Relaxed structures from a DFT study of these cases:
- W on Ga's site with added H near the interface of amorphous SiO2 on amorphous InGaZnO4 (model 2)
- W on Ga's site near the interface of amorphous SiO2 on amorphous InGaZnO4 (model 2)

They can include metastable forms and reference structures, such as a clean host or a free molecule. Learned potentials proposed many of the starting structures, and made any amorphous part.

A periodic cell (Ga19In20O150Si35WZn20, net moment 1 μB), relaxed in r2SCAN:
245
Lattice="11 0 0 0 11 0 0 0 26.7144" pbc="T T T"
In 10.978 9.002 0.038
O 6.994 1.454 0.13
In 8.43 5.814 0.121
O 3.502 9.011 0.133
Zn 9.028 1.13 0.221
O 7.244 3.96 0.538
Zn 10.726 3.487 0.596
O 6.704 6.913 0.74
O 6.77 9.486 0.899
Zn 5.898 0.194 0.975
O 9.731 10.505 0.977
Ga 2.532 10.48 1.075
Zn 2.642 7.521 1.224
O 9.698 7.745 1.235
Zn 2.354 2.509 1.704
O 3.943 6.206 1.681
O 4.217 0.024 1.758
O 9.545 2.376 1.786
O 1.426 9.141 1.797
O 1.027 4.028 1.986
O 1.605 0.81 2.121
O 9.082 5.291 2.104
In 8.47 9.189 2.245
Zn 10.547 0.682 2.437
Zn 10.682 6.551 2.367
In 7.881 3.405 2.566
In 5.701 6.637 2.586
O 3.533 3.28 2.949
O 1.472 6.803 2.932
In 2.818 5.198 3.161
O 6.601 1.943 3.325
O 7.455 7.607 3.443
Ga 4.555 10.219 3.415
O 8.938 10.768 3.533
O 6.731 5.033 3.635
Ga 1.638 8.553 3.627
O 3.54 8.711 3.695
In 0.034 3.564 3.755
Ga 8.471 5.948 3.836
O 6.347 10.143 3.758
Zn 4.82 2.348 3.99
Zn 1.911 0.76 4.191
O 0.181 1.599 4.257
Ga 7.357 0.619 4.409
O 9.122 4.034 4.393
O 4.41 6.202 4.436
O 10.037 6.737 4.408
O 3.835 0.582 4.45
O 0.909 9.968 4.613
O 1.53 4.6 5.033
Zn 10.094 0.063 5.144
Zn 6.881 8.632 5.104
Ga 5.727 5.101 5.321
Ga 3.715 7.647 5.478
O 1.805 7.741 5.547
O 8.624 1.292 5.639
O 4.582 3.582 5.588
O 5.024 8.943 5.974
Ga 2.759 3.587 6.058
In 0.243 6.311 6.07
O 6.646 6.695 6.132
O 8.276 9.528 6.121
O 6.165 0.916 6.205
O 2.432 1.762 6.374
In 9.009 3.197 6.381
O 7.027 4.194 6.429
In 4.303 10.985 6.444
Ga 1.081 9.442 6.461
O 10.988 10.941 6.941
O 9.54 5.271 7.109
O 3.987 6.627 7.11
Zn 6.119 2.64 7.218
Zn 7.844 0.337 7.272
Ga 7.727 5.758 7.331
O 2.682 9.843 7.262
Ga 0.888 1.451 7.416
O 10.855 2.959 7.403
O 10.861 8.288 7.447
Zn 5.583 7.729 7.508
Ga 9.041 8.794 7.584
O 2.768 4.064 7.832
O 8.005 2.24 8.133
O 1.044 6.093 8.2
Ga 2.915 5.863 8.36
O 8.191 7.353 8.384
O 4.441 0.556 8.529
Zn 3.388 2.343 8.544
Zn 10.916 4.522 8.532
O 8.386 10.096 8.799
O 5.304 3.007 8.986
O 1.711 1.476 9.107
O 7.187 5.188 9.117
O 5.396 8.666 9.113
Ga 0.662 7.799 9.236
In 3.515 9.676 9.165
O 2.621 7.671 9.604
Ga 8.635 2.702 9.78
Ga 8.729 6.168 9.849
Ga 5.654 4.586 9.893
O 3.878 5.396 9.985
O 0.595 9.58 10.012
Zn 9.895 10.548 9.975
O 9.992 1.51 10.167
O 9.574 4.381 10.15
In 5.39 1.212 10.301
O 10.316 7.103 10.273
In 7.069 8.925 10.302
Ga 0.712 2.039 10.508
O 1.246 3.841 10.922
O 3.536 10.637 11.037
O 7.362 2.19 11.067
O 3.905 2.583 11.13
O 7.863 7.073 11.227
Ga 3.669 7.236 11.173
O 6.166 10.591 11.375
W 3.09 4.103 11.509
O 8.805 9.744 11.523
O 5.658 4.68 11.78
In 1.592 10.178 11.761
Zn 10.638 4.738 11.904
O 5.3 7.881 11.883
O 0.938 1.163 12.091
In 9.652 7.954 12.286
O 2.705 8.378 12.344
In 7.761 0.452 12.391
O 3.132 5.849 12.371
Zn 6.844 3.381 12.644
In 6.628 6.412 12.807
In 4.453 9.736 12.761
O 10.841 6.347 12.868
O 2.479 3.646 13.283
Zn 1.423 7.249 13.314
O 0.34 9.113 13.414
O 6.266 1.785 13.487
O 7.983 4.755 13.502
O 10.284 3.549 13.579
O 9.088 0.819 13.833
O 2.454 10.621 13.818
In 0.886 2.188 13.852
O 8.16 7.587 13.868
O 5.541 10.484 14.316
In 3.398 5.181 14.411
O 5.271 6.273 14.488
Si 1.186 9.971 14.548
Si 9.107 4.159 14.551
Si 5.628 1.022 14.776
O 0.199 0.174 15.063
Si 9.55 0.062 15.151
O 4.182 1.685 15.16
O 2.121 6.635 15.167
O 8.959 9.579 15.293
O 8.269 3.076 15.42
Si 8.189 8.171 15.376
O 1.692 2.698 15.616
O 9.778 5.095 15.717
O 4.057 8.292 15.717
Si 5.328 7.292 15.783
O 6.638 8.193 15.867
O 1.516 9.08 15.854
O 6.572 1.221 16.097
Si 3.177 2.492 16.11
Si 2.541 7.879 16.149
O 3.896 4.056 16.213
O 9.169 0.847 16.501
Si 7.972 1.925 16.509
O 8.941 7.349 16.534
O 5.128 6.279 17.038
Si 9.387 5.904 17.074
Si 4.665 4.806 17.495
O 3.106 1.925 17.601
O 2.553 7.556 17.713
O 5.908 3.922 17.929
O 8.194 5.165 17.889
O 8.006 2.514 18.01
O 10.565 6.156 18.158
O 0.721 0.782 18.393
Si 7.412 3.91 18.54
O 3.611 4.874 18.687
Si 1.993 1.771 18.758
O 1.388 3.192 19.233
O 9.875 9.758 19.248
Si 2.558 7.93 19.287
O 2.986 9.46 19.546
Si 10.835 0.056 19.559
Si 10.835 6.537 19.722
O 1.096 7.536 19.826
O 2.893 1.099 19.925
O 7.407 3.945 20.149
O 3.61 7.041 20.113
Si 3.769 5.447 20.206
O 9.879 1.13 20.328
O 9.646 7.408 20.418
O 0.106 5.132 20.504
Si 9.266 8.978 20.587
O 0.947 10.565 20.645
Si 2.546 10.655 20.556
Si 1.233 3.968 20.652
O 5.236 5.217 20.756
O 7.671 9.046 20.934
O 2.626 4.702 21.059
Si 6.492 4.452 21.394
Si 9.357 0.583 21.774
O 0.948 2.82 21.753
O 9.796 9.973 21.814
O 7.735 0.533 21.86
O 3.176 10.601 22.011
O 5.892 3.207 22.23
Si 7.206 10.007 22.192
O 7.294 5.484 22.305
O 5.613 9.868 22.282
O 10.002 1.502 22.928
Si 4.403 10.621 23.038
Si 0.432 2.238 23.165
O 9.596 4.989 23.398
O 8.797 7.414 23.361
O 4.943 1.081 23.452
Si 8.246 5.891 23.546
Si 5.341 2.628 23.62
O 7.813 9.737 23.679
O 1.359 1.192 24.003
O 3.97 3.354 24.16
O 0.451 3.465 24.197
O 0.928 5.986 24.258
Si 8.846 8.684 24.369
O 3.871 9.891 24.363
Si 10.762 4.879 24.488
O 6.494 2.87 24.743
O 3.205 7.326 24.778
O 10.289 9.187 24.814
O 7.57 5.664 24.963
Si 2.045 6.352 25.371
O 5.567 8.304 25.438
Si 3.985 8.633 25.36
Si 1.203 1.241 25.633
Si 3.467 3.504 25.692
O 8.137 8.226 25.779
O 2.747 4.937 25.887
O 10.232 4.888 26.039
O 10.786 1.809 26.177
O 2.388 2.333 26.214
O 1.529 10.779 26.233
Si 6.384 2.924 26.366
Si 6.718 8.254 26.541
O 4.767 3.167 26.645
O 1.29 7.128 26.571

A periodic cell (Ga19In20O150Si35WZn20, net moment 1 μB), relaxed in r2SCAN:
245
Lattice="11 0 0 0 11 0 0 0 26.7144" pbc="T T T"
In 10.981 9.018 0.038
O 6.998 1.472 0.149
In 8.412 5.843 0.122
O 3.466 9.045 0.075
Zn 9.031 1.149 0.23
Zn 10.719 3.515 0.616
O 7.234 3.983 0.558
O 6.649 6.928 0.721
O 6.771 9.502 0.895
Zn 5.901 0.21 0.981
O 9.738 10.521 0.981
Ga 2.533 10.494 1.079
Zn 2.652 7.539 1.21
O 9.7 7.763 1.232
Zn 2.358 2.526 1.727
O 3.944 6.231 1.7
O 4.226 0.009 1.762
O 9.544 2.388 1.786
O 1.445 9.143 1.802
O 1.03 4.041 2.004
O 1.624 0.822 2.134
O 9.083 5.316 2.096
In 8.472 9.21 2.242
Zn 10.561 0.702 2.442
Zn 10.693 6.573 2.363
In 7.895 3.423 2.576
In 5.707 6.656 2.601
O 1.479 6.814 2.945
O 3.549 3.301 2.959
In 2.833 5.218 3.186
O 6.617 1.962 3.342
O 7.468 7.623 3.442
Ga 4.577 10.224 3.427
O 8.954 10.776 3.54
O 6.748 5.053 3.648
Ga 1.67 8.564 3.634
O 3.57 8.711 3.703
In 0.068 3.582 3.793
Ga 8.49 5.968 3.835
O 6.373 10.155 3.76
Zn 4.833 2.364 4.001
Zn 1.936 0.791 4.233
O 0.185 1.605 4.245
Ga 7.376 0.633 4.42
O 9.143 4.055 4.388
O 10.055 6.756 4.408
O 3.872 0.59 4.462
O 4.434 6.213 4.463
O 0.948 9.98 4.624
Zn 10.113 0.067 5.144
O 1.57 4.617 5.063
Zn 6.911 8.654 5.114
Ga 5.758 5.115 5.339
Ga 3.744 7.657 5.506
O 8.649 1.311 5.641
O 4.613 3.591 5.611
O 1.84 7.751 5.557
O 5.05 8.956 5.985
Ga 2.793 3.587 6.106
In 0.28 6.331 6.063
O 6.682 6.721 6.147
O 8.305 9.551 6.137
O 6.201 0.923 6.217
O 2.414 1.764 6.307
In 9.026 3.218 6.378
O 7.062 4.223 6.447
In 4.327 0.006 6.467
Ga 1.12 9.46 6.472
O 0.007 10.949 6.939
O 9.581 5.301 7.082
Zn 6.149 2.65 7.199
O 4.018 6.635 7.155
Zn 7.891 0.374 7.288
O 10.897 2.995 7.339
Ga 7.785 5.801 7.335
O 2.72 9.836 7.281
Ga 0.904 1.472 7.395
Zn 5.621 7.747 7.518
O 10.911 8.303 7.458
Ga 9.105 8.836 7.589
O 2.815 4.058 7.884
O 8.085 2.266 8.162
O 1.07 6.098 8.208
Ga 2.935 5.87 8.403
O 8.276 7.389 8.4
O 4.469 0.554 8.542
Zn 10.922 4.536 8.49
Zn 3.419 2.361 8.704
O 8.478 10.145 8.814
O 5.391 3.031 8.956
O 1.697 1.475 9.075
O 7.271 5.231 9.117
O 5.483 8.709 9.105
In 3.573 9.651 9.181
Ga 0.697 7.815 9.252
O 2.644 7.647 9.636
Ga 8.712 2.732 9.815
Ga 5.715 4.615 9.811
Ga 8.791 6.212 9.877
O 0.65 9.592 10.021
Zn 9.993 10.624 9.986
O 9.675 4.422 10.146
O 3.911 5.396 10.062
In 5.44 1.204 10.311
O 10.088 1.581 10.256
O 10.385 7.115 10.333
In 7.162 8.999 10.274
Ga 0.862 2.065 10.563
O 3.703 2.346 10.844
O 7.425 2.231 11.111
O 3.573 10.531 11.07
O 1.472 3.776 11.202
O 7.889 7.135 11.236
Ga 3.572 7.177 11.27
O 6.245 10.597 11.415
O 8.897 9.808 11.548
W 3.411 4.03 11.58
O 5.667 4.685 11.688
In 1.627 10.136 11.806
Zn 10.808 4.813 11.865
O 5.23 7.814 11.919
O 1 1.113 12.119
In 9.668 7.997 12.33
In 7.875 0.508 12.4
O 2.862 5.816 12.428
O 2.669 8.358 12.428
Zn 6.735 3.371 12.685
In 6.633 6.452 12.8
In 4.497 9.694 12.785
O 10.769 6.356 12.953
O 3.956 3.543 13.224
Zn 1.406 7.179 13.36
O 10.197 3.625 13.547
O 0.32 9.141 13.49
O 6.393 1.71 13.554
O 7.854 4.785 13.553
O 9.353 0.843 13.838
In 0.435 1.987 13.858
O 8.135 7.633 13.897
O 2.503 10.562 13.891
In 3.452 5.204 14.401
O 5.588 10.412 14.356
Si 9.031 4.213 14.544
O 5.284 6.322 14.503
Si 1.24 9.92 14.614
Si 5.684 0.947 14.817
O 1.933 3.024 14.856
Si 9.614 0.049 15.222
O 0.278 0.136 15.22
O 4.244 1.584 15.226
O 2.138 6.573 15.227
O 8.886 9.639 15.308
O 8.264 3.058 15.395
Si 8.169 8.195 15.408
O 9.706 5.115 15.733
Si 3.118 2.537 15.823
Si 5.33 7.277 15.837
O 4.051 8.265 15.819
O 1.51 9.007 15.916
O 6.642 8.171 15.961
O 6.628 1.163 16.142
O 3.898 4.018 16.188
Si 2.539 7.812 16.217
O 9.218 0.895 16.52
Si 7.991 1.942 16.523
O 8.988 7.405 16.547
Si 9.344 5.934 17.093
O 5.121 6.215 17.053
O 2.521 1.953 17.176
Si 4.645 4.739 17.488
O 2.515 7.475 17.777
O 5.889 3.858 17.938
O 8.109 5.227 17.881
O 8.055 2.567 18.006
O 10.514 6.122 18.197
O 0.485 0.735 18.336
Si 7.395 3.932 18.543
Si 1.764 1.734 18.565
O 3.583 4.79 18.675
O 1.249 3.133 19.188
Si 2.514 7.861 19.347
O 9.812 9.689 19.3
O 2.845 1.027 19.548
Si 10.733 0.014 19.582
O 2.973 9.38 19.606
Si 10.788 6.49 19.765
O 1.04 7.503 19.878
O 7.402 3.954 20.151
Si 3.724 5.345 20.204
O 3.545 6.938 20.16
O 9.79 1.082 20.364
Si 2.538 10.704 20.437
O 0.066 5.077 20.527
O 9.597 7.347 20.474
Si 1.165 3.88 20.629
Si 9.222 8.918 20.648
O 0.94 10.614 20.605
O 5.187 5.126 20.768
O 2.582 4.568 21.026
O 7.63 8.996 20.987
Si 6.475 4.417 21.407
O 0.892 2.724 21.721
Si 9.307 0.537 21.821
O 7.687 0.49 21.897
O 9.776 9.931 21.85
O 3.227 10.871 21.865
O 5.916 3.15 22.243
Si 7.145 9.971 22.224
O 7.252 5.471 22.316
O 5.551 9.849 22.268
O 9.96 1.46 22.966
Si 4.354 10.657 22.989
Si 0.396 2.202 23.166
O 9.571 4.988 23.395
O 8.769 7.405 23.363
O 4.972 1.046 23.536
Si 8.217 5.882 23.55
Si 5.359 2.606 23.647
O 7.757 9.71 23.707
O 1.337 1.178 24.012
O 3.982 3.34 24.162
O 0.431 3.461 24.155
O 3.732 9.839 24.224
O 0.917 5.976 24.26
Si 8.816 8.669 24.381
Si 10.744 4.872 24.48
O 6.507 2.882 24.763
O 3.213 7.296 24.777
O 10.256 9.182 24.82
O 7.545 5.656 24.968
Si 3.946 8.653 25.304
Si 2.039 6.34 25.371
O 5.546 8.403 25.409
Si 1.189 1.25 25.643
Si 3.467 3.495 25.692
O 8.111 8.199 25.787
O 2.737 4.923 25.885
O 10.213 4.885 26.03
O 10.78 1.838 26.179
O 2.39 2.325 26.211
O 1.498 10.787 26.25
Si 6.385 2.94 26.385
Si 6.681 8.277 26.532
O 1.292 7.127 26.569
O 4.764 3.168 26.652

A periodic cell (Ga19In20O150Si35WZn20, charge +2, net moment 1 μB), relaxed in r2SCAN:
245
Lattice="11 0 0 0 11 0 0 0 26.7144" pbc="T T T"
In 10.988 9.02 0.032
In 8.403 5.816 0.092
O 3.485 9.048 0.083
Zn 9.041 1.163 0.233
O 7.011 1.469 0.193
Zn 10.747 3.524 0.598
O 7.246 3.97 0.574
O 6.656 6.903 0.731
Zn 5.885 0.165 0.913
O 6.771 9.472 0.904
O 9.741 10.535 0.989
Ga 2.546 10.488 1.073
Zn 2.672 7.541 1.197
O 9.727 7.793 1.266
Zn 2.389 2.53 1.69
O 3.946 6.232 1.725
O 4.236 0.014 1.77
O 9.599 2.414 1.841
O 1.471 9.139 1.818
O 1.061 4.06 1.998
O 1.635 0.827 2.137
O 9.096 5.332 2.099
In 8.482 9.22 2.234
Zn 10.719 6.572 2.337
Zn 10.585 0.69 2.429
In 7.913 3.435 2.578
In 5.721 6.65 2.599
O 3.5 3.273 3.03
O 1.478 6.806 2.99
In 2.827 5.212 3.186
O 6.642 2.003 3.399
Ga 4.591 10.233 3.429
O 7.47 7.634 3.451
Ga 1.686 8.563 3.633
O 8.975 10.776 3.553
In 0.059 3.546 3.732
O 6.772 5.064 3.66
O 3.586 8.718 3.737
Ga 8.509 5.989 3.825
O 6.383 10.171 3.781
Zn 4.846 2.369 4.014
Zn 1.961 0.775 4.18
O 0.231 1.606 4.295
Ga 7.406 0.64 4.411
O 9.179 4.061 4.402
O 10.055 6.773 4.441
O 3.878 0.591 4.478
O 4.444 6.208 4.475
O 0.973 9.971 4.638
Zn 10.145 0.074 5.142
O 1.552 4.6 5.088
Zn 6.916 8.666 5.109
Ga 5.776 5.12 5.338
Ga 3.76 7.659 5.509
O 4.631 3.601 5.64
O 1.852 7.742 5.595
O 8.664 1.302 5.654
In 0.299 6.314 6.048
O 5.06 8.962 6.006
Ga 2.803 3.595 6.116
O 6.203 0.926 6.244
O 6.694 6.718 6.157
O 8.297 9.551 6.159
O 2.486 1.77 6.405
In 9.05 3.208 6.372
O 7.092 4.223 6.442
In 4.328 0.014 6.477
Ga 1.141 9.452 6.48
O 0.025 10.941 6.945
O 9.607 5.292 7.089
Zn 6.157 2.663 7.176
O 4.033 6.642 7.168
Zn 7.894 0.362 7.281
Ga 7.809 5.795 7.324
O 2.731 9.843 7.312
Ga 0.922 1.458 7.407
O 10.897 2.971 7.38
Zn 5.643 7.747 7.514
O 10.918 8.308 7.476
Ga 9.113 8.831 7.593
O 2.811 4.071 7.9
O 8.091 2.256 8.166
O 1.074 6.101 8.214
Ga 2.941 5.881 8.401
O 8.29 7.377 8.393
Zn 10.942 4.532 8.489
O 4.499 0.542 8.566
Zn 3.407 2.348 8.684
O 8.471 10.13 8.826
O 5.397 3.042 8.939
O 1.699 1.448 9.097
O 7.276 5.227 9.109
O 5.497 8.679 9.116
In 3.607 9.647 9.193
Ga 0.689 7.812 9.251
O 2.637 7.658 9.638
Ga 8.722 2.724 9.81
Ga 5.719 4.62 9.802
Ga 8.789 6.206 9.873
O 0.608 9.578 10.038
Zn 9.969 10.624 10.001
O 9.675 4.413 10.14
O 3.927 5.413 10.055
In 5.477 1.253 10.289
O 10.086 1.573 10.278
O 10.377 7.106 10.329
In 7.157 8.995 10.283
Ga 0.868 2.039 10.579
O 3.729 2.339 10.824
O 7.416 2.228 11.091
O 3.553 10.489 11.083
O 1.475 3.754 11.195
O 7.875 7.133 11.219
Ga 3.568 7.165 11.272
O 6.242 10.63 11.343
W 3.419 4.024 11.567
O 8.858 9.792 11.552
O 5.675 4.684 11.672
In 1.605 10.109 11.8
Zn 10.808 4.783 11.875
O 5.221 7.829 11.916
O 1.001 1.091 12.132
In 9.657 7.985 12.334
In 7.827 0.488 12.417
O 2.869 5.79 12.417
O 2.643 8.322 12.426
Zn 6.744 3.383 12.691
In 6.625 6.456 12.8
In 4.424 9.665 12.829
O 10.761 6.341 12.932
O 3.97 3.528 13.198
Zn 1.401 7.136 13.376
O 0.297 9.135 13.443
O 6.366 1.718 13.516
O 10.205 3.609 13.531
O 7.879 4.79 13.504
O 9.33 0.823 13.799
In 0.432 1.973 13.869
O 8.126 7.63 13.872
O 2.498 10.516 13.879
O 5.625 10.416 14.287
In 3.437 5.156 14.415
Si 9.034 4.214 14.528
O 5.27 6.29 14.468
Si 1.216 9.89 14.591
Si 5.676 0.946 14.793
O 1.948 3.009 14.824
Si 9.592 0.039 15.194
O 0.263 0.123 15.172
O 4.225 1.545 15.202
O 2.123 6.534 15.213
O 8.246 3.056 15.349
O 8.864 9.631 15.277
Si 8.151 8.185 15.394
O 9.703 5.113 15.713
O 4.024 8.242 15.746
Si 3.11 2.504 15.824
Si 5.306 7.253 15.805
O 6.615 8.154 15.915
O 1.468 8.957 15.875
O 6.63 1.158 16.101
O 3.896 3.979 16.181
Si 2.523 7.787 16.2
O 9.22 0.908 16.477
Si 7.987 1.948 16.497
O 8.973 7.395 16.52
O 5.084 6.195 17.013
Si 9.337 5.928 17.085
O 2.482 1.917 17.154
Si 4.635 4.719 17.485
O 2.529 7.478 17.758
O 5.889 3.85 17.92
O 8.098 5.219 17.857
O 8.055 2.567 17.976
O 10.505 6.122 18.183
O 0.465 0.714 18.337
Si 7.392 3.926 18.534
Si 1.746 1.709 18.566
O 3.572 4.772 18.664
O 1.244 3.113 19.184
Si 2.519 7.849 19.34
O 9.801 9.674 19.311
O 2.84 1.007 19.533
O 2.976 9.367 19.602
Si 10.725 10.996 19.595
Si 10.786 6.48 19.758
O 1.042 7.487 19.854
O 7.402 3.939 20.139
O 3.55 6.92 20.141
Si 3.719 5.326 20.198
O 9.788 1.066 20.383
Si 2.538 10.689 20.434
O 0.061 5.062 20.51
O 9.6 7.332 20.477
Si 1.159 3.867 20.622
O 0.941 10.597 20.606
Si 9.22 8.901 20.661
O 5.184 5.096 20.753
O 2.576 4.556 21.02
O 7.629 8.974 21.008
Si 6.478 4.406 21.399
O 0.887 2.721 21.728
Si 9.31 0.518 21.84
O 7.69 0.471 21.927
O 9.777 9.911 21.866
O 3.225 10.863 21.863
Si 7.144 9.951 22.24
O 5.934 3.147 22.258
O 7.258 5.471 22.294
O 5.549 9.836 22.281
O 9.97 1.439 22.986
Si 4.352 10.651 22.987
Si 0.398 2.194 23.17
O 9.567 4.963 23.397
O 8.789 7.383 23.378
O 4.965 1.041 23.541
Si 8.216 5.864 23.537
Si 5.367 2.595 23.651
O 7.745 9.679 23.73
O 1.347 1.178 24.027
O 3.996 3.339 24.18
O 0.433 3.448 24.175
O 3.735 9.838 24.234
O 0.914 5.97 24.275
Si 8.82 8.65 24.386
Si 10.743 4.861 24.475
O 6.509 2.852 24.786
O 3.209 7.291 24.799
O 10.252 9.184 24.834
O 7.528 5.63 24.951
Si 3.952 8.649 25.302
Si 2.036 6.331 25.383
O 5.551 8.384 25.419
Si 1.195 1.248 25.65
Si 3.478 3.495 25.701
O 8.128 8.16 25.804
O 2.737 4.916 25.908
O 10.212 4.884 26.034
O 10.791 1.838 26.21
O 2.4 2.32 26.239
O 1.494 10.784 26.266
Si 6.386 2.928 26.4
Si 6.689 8.248 26.532
O 1.292 7.116 26.593
O 4.768 3.167 26.682

A periodic cell (Ga19In20O150Si35WZn20, charge +1, net moment 2 μB), relaxed in r2SCAN:
245
Lattice="11 0 0 0 11 0 0 0 26.7144" pbc="T T T"
In 10.986 9.016 0.036
In 8.409 5.825 0.107
O 3.477 9.042 0.08
Zn 9.039 1.153 0.234
O 7.006 1.467 0.172
Zn 10.734 3.516 0.607
O 7.242 3.973 0.567
O 6.654 6.91 0.726
Zn 5.892 0.181 0.941
O 6.773 9.482 0.898
O 9.742 10.525 0.987
Ga 2.541 10.488 1.078
Zn 2.662 7.536 1.205
O 9.714 7.775 1.251
Zn 2.375 2.524 1.708
O 3.947 6.227 1.712
O 4.233 0.007 1.765
O 9.572 2.397 1.812
O 1.458 9.138 1.81
O 1.047 4.047 2.001
O 1.634 0.82 2.139
O 9.091 5.321 2.097
In 8.478 9.212 2.239
Zn 10.577 0.693 2.438
Zn 10.706 6.572 2.353
In 7.906 3.425 2.577
In 5.715 6.648 2.6
O 3.524 3.283 2.997
O 1.481 6.808 2.965
In 2.831 5.212 3.185
O 6.632 1.98 3.373
O 7.47 7.624 3.447
Ga 4.586 10.225 3.427
O 8.965 10.772 3.547
Ga 1.68 8.562 3.634
O 6.761 5.054 3.654
O 3.58 8.711 3.719
In 0.066 3.562 3.763
Ga 8.5 5.974 3.83
O 6.38 10.158 3.77
Zn 4.842 2.362 4.009
Zn 1.951 0.784 4.214
O 0.206 1.601 4.265
Ga 7.392 0.632 4.417
O 9.162 4.055 4.394
O 10.058 6.76 4.422
O 3.88 0.586 4.47
O 4.44 6.206 4.468
O 0.962 9.973 4.631
Zn 10.13 0.066 5.143
O 1.56 4.606 5.073
Zn 6.916 8.655 5.112
Ga 5.767 5.113 5.339
Ga 3.753 7.654 5.507
O 8.659 1.303 5.648
O 4.623 3.592 5.625
O 1.847 7.743 5.574
O 5.057 8.953 5.995
Ga 2.798 3.586 6.107
In 0.29 6.32 6.056
O 8.303 9.547 6.147
O 6.205 0.919 6.229
O 6.689 6.715 6.151
O 2.442 1.761 6.34
In 9.038 3.21 6.375
O 7.078 4.219 6.444
In 4.332 0.004 6.471
Ga 1.131 9.453 6.475
O 0.016 10.941 6.943
O 9.594 5.295 7.085
Zn 6.155 2.652 7.188
O 4.027 6.634 7.16
Zn 7.896 0.365 7.286
Ga 7.797 5.795 7.33
O 2.728 9.835 7.294
Ga 0.913 1.463 7.398
O 10.898 2.982 7.357
Zn 5.633 7.742 7.516
O 10.916 8.301 7.465
Ga 9.11 8.83 7.591
O 2.814 4.058 7.889
O 8.09 2.258 8.163
O 1.074 6.094 8.209
Ga 2.939 5.869 8.401
O 8.283 7.38 8.396
Zn 10.931 4.531 8.49
O 4.484 0.545 8.552
Zn 3.417 2.353 8.697
O 8.476 10.134 8.82
O 5.396 3.032 8.947
O 1.7 1.46 9.081
O 7.273 5.226 9.113
O 5.491 8.693 9.109
In 3.59 9.645 9.185
Ga 0.695 7.809 9.251
O 2.643 7.647 9.635
Ga 8.719 2.723 9.812
Ga 5.719 4.611 9.808
Ga 8.791 6.205 9.875
O 0.633 9.581 10.027
Zn 9.984 10.62 9.992
O 9.675 4.414 10.143
O 3.919 5.397 10.058
In 5.457 1.222 10.302
O 10.09 1.573 10.263
O 10.383 7.107 10.33
In 7.161 8.992 10.278
Ga 0.868 2.049 10.568
O 3.717 2.34 10.83
O 7.423 2.222 11.1
O 3.563 10.51 11.073
O 1.472 3.761 11.2
O 7.884 7.13 11.227
Ga 3.571 7.167 11.271
O 6.242 10.606 11.383
O 8.879 9.796 11.549
W 3.412 4.023 11.575
O 5.673 4.679 11.681
In 1.618 10.119 11.801
Zn 10.808 4.795 11.87
O 5.228 7.816 11.915
O 1.002 1.098 12.123
In 9.663 7.988 12.332
In 7.853 0.493 12.409
O 2.864 5.802 12.424
O 2.66 8.339 12.424
Zn 6.744 3.371 12.686
In 6.63 6.449 12.799
In 4.466 9.679 12.8
O 10.766 6.346 12.942
O 3.956 3.53 13.212
Zn 1.405 7.155 13.365
O 6.38 1.709 13.535
O 10.202 3.614 13.538
O 7.868 4.783 13.529
O 0.312 9.134 13.465
O 9.343 0.829 13.818
In 0.434 1.975 13.861
O 8.131 7.628 13.884
O 2.503 10.537 13.882
O 5.606 10.409 14.323
In 3.447 5.179 14.407
Si 9.034 4.209 14.536
O 5.279 6.303 14.485
Si 1.232 9.902 14.6
Si 5.681 0.942 14.805
O 1.939 3.01 14.842
Si 9.606 0.04 15.208
O 0.273 0.126 15.195
O 4.236 1.562 15.214
O 2.131 6.551 15.218
O 8.878 9.63 15.291
O 8.258 3.052 15.371
Si 8.162 8.186 15.4
O 9.706 5.109 15.723
Si 3.114 2.517 15.824
Si 5.32 7.262 15.822
O 4.04 8.25 15.784
O 6.631 8.159 15.938
O 1.492 8.98 15.894
O 6.631 1.156 16.121
O 3.896 3.996 16.183
Si 2.533 7.797 16.208
O 9.221 0.896 16.499
Si 7.991 1.94 16.51
O 8.982 7.396 16.533
O 5.104 6.201 17.033
Si 9.342 5.927 17.089
O 2.505 1.932 17.167
Si 4.641 4.725 17.485
O 2.521 7.473 17.766
O 5.89 3.85 17.927
O 8.104 5.219 17.869
O 8.056 2.563 17.991
O 10.51 6.118 18.19
O 0.477 0.721 18.337
Si 7.394 3.925 18.537
Si 1.758 1.718 18.566
O 3.579 4.777 18.67
O 1.248 3.12 19.187
Si 2.518 7.851 19.343
O 9.808 9.678 19.306
O 2.844 1.013 19.543
Si 10.731 0.002 19.589
O 2.974 9.37 19.603
Si 10.788 6.481 19.762
O 1.044 7.489 19.867
O 7.402 3.942 20.144
O 3.551 6.926 20.148
Si 3.723 5.332 20.201
O 9.79 1.071 20.374
Si 2.539 10.692 20.436
O 0.063 5.065 20.519
O 9.6 7.336 20.475
Si 1.163 3.871 20.626
O 0.941 10.602 20.607
Si 9.222 8.906 20.655
O 5.186 5.107 20.762
O 2.579 4.561 21.022
O 7.631 8.981 20.998
Si 6.478 4.407 21.402
O 0.892 2.719 21.726
Si 9.31 0.523 21.832
O 7.691 0.476 21.914
O 9.778 9.917 21.859
O 3.227 10.861 21.865
Si 7.147 9.957 22.233
O 5.927 3.145 22.251
O 7.257 5.467 22.305
O 5.552 9.839 22.276
O 9.968 1.446 22.977
Si 4.355 10.65 22.989
Si 0.4 2.194 23.169
O 9.571 4.971 23.396
O 8.782 7.389 23.371
O 4.969 1.04 23.539
Si 8.218 5.868 23.543
Si 5.364 2.597 23.649
O 7.753 9.689 23.72
O 1.345 1.175 24.021
O 3.99 3.336 24.172
O 0.435 3.451 24.166
O 3.736 9.835 24.231
O 0.917 5.97 24.268
Si 8.82 8.655 24.384
Si 10.745 4.862 24.478
O 6.509 2.863 24.774
O 3.212 7.29 24.788
O 10.256 9.179 24.829
O 7.538 5.638 24.959
Si 3.95 8.647 25.305
Si 2.038 6.333 25.377
O 5.55 8.389 25.415
Si 1.194 1.246 25.648
Si 3.474 3.493 25.698
O 8.121 8.173 25.796
O 2.738 4.916 25.897
O 10.214 4.881 26.032
O 10.788 1.835 26.195
O 2.397 2.32 26.227
O 1.498 10.783 26.259
Si 6.387 2.93 26.393
Si 6.687 8.257 26.532
O 1.293 7.119 26.581
O 4.768 3.165 26.668
